Relaxed structures: Hf4RhPd3

In Hf4RhPd3, one Pd atom in 12 (site 2 of 3) was replaced by Co, Ag or Au. All runs used one cell of 32 atoms, in which the atoms and the lattice relaxed.

Hf4RhPd3 (Pm), relaxed in r2SCAN:
{"group": "Pm", "cell": {"a": 5.407, "b": 4.4, "c": 6.147, "beta": 90.29}, "sites": [["Hf", "1a", 0.2257, 0, 0.4999], ["Hf", "1a", 0.9981, 0, 0.997], ["Hf", "1b", 0.5107, 0.5, 0.1441], ["Hf", "1b", 0.7093, 0.5, 0.6572], ["Pd", "1a", 0.7072, 0, 0.3743], ["Pd", "1b", 0.0224, 0.5, 0.2843], ["Pd", "1b", 0.1978, 0.5, 0.7781], ["Rh", "1a", 0.5223, 0, 0.8722]]}

Hf4RhPd3 (Pm), relaxed in PBEsol:
{"group": "Pm", "cell": {"a": 5.395, "b": 4.385, "c": 6.048, "beta": 90.28}, "sites": [["Hf", "1a", 0.2283, 0, 0.4965], ["Hf", "1a", 0.9964, 0, 0.9943], ["Hf", "1b", 0.5089, 0.5, 0.1478], ["Hf", "1b", 0.71, 0.5, 0.6591], ["Pd", "1a", 0.7105, 0, 0.3757], ["Pd", "1b", 0.0204, 0.5, 0.2829], ["Pd", "1b", 0.1995, 0.5, 0.7768], ["Rh", "1a", 0.5194, 0, 0.874]]}

Co substituting for Pd (site 2 of 3) in Hf4RhPd3 (Pm), 1 in 12, relaxed in r2SCAN:
32
Lattice="0 -8.7605 0 -5.3454 -4.3803 -6.1686 5.3862 4.3803 -6.1639" pbc="T T T"
Pd -1.009 -6.57 -11.038
Pd -1.058 -2.19 -10.879
Hf 1.561 -6.57 -10.238
Hf 1.586 -2.19 -10.196
Hf -1.164 -8.722 -9.255
Hf -1.164 -4.419 -9.255
Pd 1.614 -4.386 -8.453
Pd 1.614 0.006 -8.453
Pd -0.08 -6.57 -7.899
Pd -0.103 -2.19 -7.918
Hf -2.731 -10.951 -7.063
Hf 2.648 -2.19 -7.051
Hf 2.804 2.19 -7.094
Hf -2.775 -6.57 -7.038
Hf 0.016 -8.74 -6.147
Hf 0.016 -4.4 -6.147
Rh -2.798 -8.764 -5.367
Rh -2.798 -4.377 -5.367
Rh 2.57 -4.383 -5.369
Rh 2.57 0.003 -5.369
Pd -1.045 -2.19 -4.831
Pd -1.059 -6.57 -4.745
Hf 1.562 -6.57 -4.048
Hf 1.547 -2.19 -4.019
Hf -1.157 -8.857 -3.051
Hf -1.157 -4.284 -3.051
Pd 1.581 -4.36 -2.317
Pd 1.581 -0.02 -2.317
Pd -0.119 -6.57 -1.75
Co -0.116 -2.19 -1.785
Hf -0.017 -4.257 -0.058
Hf -0.017 -0.124 -0.058

Co substituting for Pd (site 2 of 3) in Hf4RhPd3 (Pm), 1 in 12, relaxed in PBEsol:
32
Lattice="0 -8.7188 0 -5.3409 -4.3594 -6.0708 5.3827 4.3594 -6.067" pbc="T T T"
Pd -1.014 -6.539 -10.863
Pd -1.064 -2.18 -10.68
Hf 1.557 -6.539 -10.088
Hf 1.586 -2.18 -10.045
Hf -1.178 -8.673 -9.085
Hf -1.178 -4.405 -9.085
Pd 1.602 -4.367 -8.328
Pd 1.602 0.007 -8.328
Pd -0.065 -6.539 -7.76
Pd -0.094 -2.18 -7.785
Hf -2.721 -10.899 -6.975
Hf 2.654 -2.18 -6.963
Hf 2.807 2.18 -6.993
Hf -2.761 -6.539 -6.95
Hf 0.028 -8.702 -6.035
Hf 0.028 -4.376 -6.035
Rh -2.784 -8.721 -5.295
Rh -2.784 -4.357 -5.295
Rh 2.585 -4.363 -5.293
Rh 2.585 0.004 -5.293
Pd -1.052 -2.18 -4.754
Pd -1.065 -6.539 -4.669
Hf 1.556 -6.539 -3.996
Hf 1.542 -2.18 -3.97
Hf -1.169 -8.804 -2.994
Hf -1.169 -4.274 -2.994
Pd 1.562 -4.342 -2.288
Pd 1.562 -0.018 -2.288
Co -0.11 -2.18 -1.763
Pd -0.111 -6.539 -1.707
Hf -0.009 -4.234 -0.035
Hf -0.009 -0.126 -0.035

Ag substituting for Pd (site 2 of 3) in Hf4RhPd3 (Pm), 1 in 12, relaxed in r2SCAN:
32
Lattice="0 -8.82 0 -5.4036 -4.41 -6.1546 5.4358 4.41 -6.1416" pbc="T T T"
Hf 0.053 -8.75 -12.243
Hf 0.053 -4.48 -12.243
Pd -1.032 -2.205 -10.986
Pd -1.055 -6.615 -10.877
Hf 1.628 -6.615 -10.17
Hf 1.594 -2.205 -10.207
Hf -1.207 -8.856 -9.221
Hf -1.207 -4.374 -9.221
Pd 1.595 -4.402 -8.459
Pd 1.595 -0.008 -8.459
Pd -0.11 -6.615 -7.917
Pd -0.093 -2.205 -7.884
Hf -2.755 -11.025 -7.036
Hf -2.706 -6.615 -7.049
Hf 2.588 -6.615 -7.012
Hf 2.682 -2.205 -7.032
Hf 0.039 -4.403 -6.128
Hf 0.039 -0.007 -6.128
Rh -2.805 -8.82 -5.376
Rh -2.805 -4.41 -5.376
Rh 2.611 -4.407 -5.362
Rh 2.611 -0.003 -5.362
Pd -1.052 -6.615 -4.804
Pd -1.053 -2.205 -4.785
Hf 1.606 -2.205 -4.051
Hf 1.596 -6.615 -4.029
Hf -1.242 -8.788 -3.096
Hf -1.242 -4.442 -3.096
Pd 1.579 -4.4 -2.286
Pd 1.579 -0.01 -2.286
Pd -0.111 -6.615 -1.766
Ag -0.112 -2.205 -1.719

Ag substituting for Pd (site 2 of 3) in Hf4RhPd3 (Pm), 1 in 12, relaxed in PBEsol:
32
Lattice="0 -8.7874 0 -5.3952 -4.3937 -6.04 5.4374 4.3937 -6.0362" pbc="T T T"
Hf 0.073 -8.716 -12.006
Hf 0.073 -4.465 -12.006
Pd -1.031 -2.197 -10.779
Pd -1.058 -6.591 -10.667
Hf 1.631 -6.591 -10.005
Hf 1.596 -2.197 -10.038
Hf -1.218 -8.824 -9.031
Hf -1.218 -4.357 -9.031
Pd 1.579 -4.385 -8.32
Pd 1.579 -0.008 -8.32
Pd -0.09 -6.591 -7.766
Pd -0.076 -2.197 -7.728
Hf -2.738 -10.984 -6.933
Hf -2.687 -6.591 -6.944
Hf 2.616 -6.591 -6.919
Hf 2.7 -2.197 -6.934
Hf 0.056 -4.393 -5.999
Hf 0.056 0 -5.999
Rh -2.783 -8.787 -5.289
Rh -2.783 -4.394 -5.289
Rh 2.631 -4.391 -5.283
Rh 2.631 -0.003 -5.283
Pd -1.059 -6.591 -4.698
Pd -1.057 -2.197 -4.699
Hf 1.596 -6.591 -3.974
Hf 1.602 -2.197 -3.994
Hf -1.258 -8.765 -3.013
Hf -1.258 -4.416 -3.013
Pd 1.561 -4.384 -2.258
Pd 1.561 -0.01 -2.258
Pd -0.099 -6.591 -1.734
Ag -0.092 -2.197 -1.668

Au substituting for Pd (site 2 of 3) in Hf4RhPd3 (Pm), 1 in 12, relaxed in r2SCAN:
32
Lattice="0 -8.8052 0 -5.3929 -4.4026 -6.1767 5.4266 4.4026 -6.1653" pbc="T T T"
Hf 0.039 -8.774 -12.308
Hf 0.039 -4.434 -12.308
Pd -1.044 -2.201 -10.974
Pd -1.045 -6.604 -10.949
Hf 1.605 -6.604 -10.22
Hf 1.595 -2.201 -10.231
Hf -1.188 -8.82 -9.257
Hf -1.188 -4.388 -9.257
Pd 1.608 -4.401 -8.482
Pd 1.608 -0.002 -8.482
Pd -0.099 -6.604 -7.932
Pd -0.088 -2.201 -7.923
Hf -2.743 -11.007 -7.062
Hf -2.72 -6.604 -7.066
Hf 2.671 -2.201 -7.053
Hf 2.62 -6.604 -7.037
Hf 0.035 -4.394 -6.155
Hf 0.035 -0.008 -6.155
Rh -2.812 -8.804 -5.392
Rh -2.812 -4.404 -5.392
Rh 2.6 -4.401 -5.372
Rh 2.6 -0.002 -5.372
Pd -1.053 -6.604 -4.828
Pd -1.063 -2.201 -4.811
Hf 1.602 -2.201 -4.064
Hf 1.58 -6.604 -4.041
Hf -1.227 -8.775 -3.11
Hf -1.227 -4.433 -3.11
Pd 1.597 -4.406 -2.301
Pd 1.597 0.003 -2.301
Pd -0.114 -6.604 -1.754
Au -0.122 -2.201 -1.758

Au substituting for Pd (site 2 of 3) in Hf4RhPd3 (Pm), 1 in 12, relaxed in PBEsol:
32
Lattice="0 -8.771 0 -5.3829 -4.3855 -6.0677 5.4273 4.3855 -6.066" pbc="T T T"
Hf 0.064 -8.737 -12.082
Hf 0.064 -4.419 -12.082
Pd -1.044 -6.578 -10.753
Pd -1.041 -2.193 -10.782
Hf 1.61 -6.578 -10.059
Hf 1.599 -2.193 -10.072
Hf -1.198 -8.786 -9.078
Hf -1.198 -4.371 -9.078
Pd 1.592 -4.383 -8.349
Pd 1.592 -0.002 -8.349
Pd -0.082 -6.578 -7.788
Pd -0.074 -2.193 -7.78
Hf -2.724 -10.964 -6.963
Hf -2.702 -6.578 -6.967
Hf 2.687 -2.193 -6.961
Hf 2.639 -6.578 -6.946
Hf 0.051 -4.378 -6.033
Hf 0.051 -0.007 -6.033
Rh -2.787 -8.77 -5.308
Rh -2.787 -4.387 -5.308
Rh 2.618 -4.384 -5.296
Rh 2.618 -0.002 -5.296
Pd -1.057 -6.578 -4.736
Pd -1.067 -2.193 -4.722
Hf 1.579 -6.578 -3.988
Hf 1.6 -2.193 -4.011
Hf -1.244 -8.742 -3.033
Hf -1.244 -4.415 -3.033
Pd 1.578 -4.388 -2.273
Pd 1.578 0.002 -2.273
Pd -0.1 -6.578 -1.719
Au -0.106 -2.193 -1.719
